Relaxed surfaces of NiSn3Co2 (P6/mmm)

Miller indices refer to the conventional cell with roughly a = 5.2 Å, c = 12.7 Å. A slab's termination, or an adsorbate's site, needn't be the most stable one. Unless it was free, the lattice is the bulk crystal's, which may come from another functional.

A (0001) slab (6 Co, 3 Ni and 9 Sn atoms, net moment 0.6 μB), relaxed in r2SCAN with the first 6 atoms held:
18
Lattice="5.1982 0 0 2.5991 4.6007 0 0 0 24.9845" pbc="T T F"
Sn 0 0 11.415
Co 2.599 0 11.423
Co 1.3 2.3 11.43
Co 3.899 2.3 11.43
Sn 2.599 1.516 13.565
Sn 5.198 3.085 13.565
Sn 0 0 6.838
Ni 2.599 0 7.248
Ni 1.3 2.3 7.248
Ni 3.899 2.3 7.248
Sn 2.599 1.516 9.298
Sn 5.198 3.085 9.298
Co 2.599 0 15.709
Co 1.3 2.3 15.701
Co 3.899 2.3 15.701
Sn 0 0 15.778
Sn 2.599 1.529 17.91
Sn 5.198 3.072 17.91
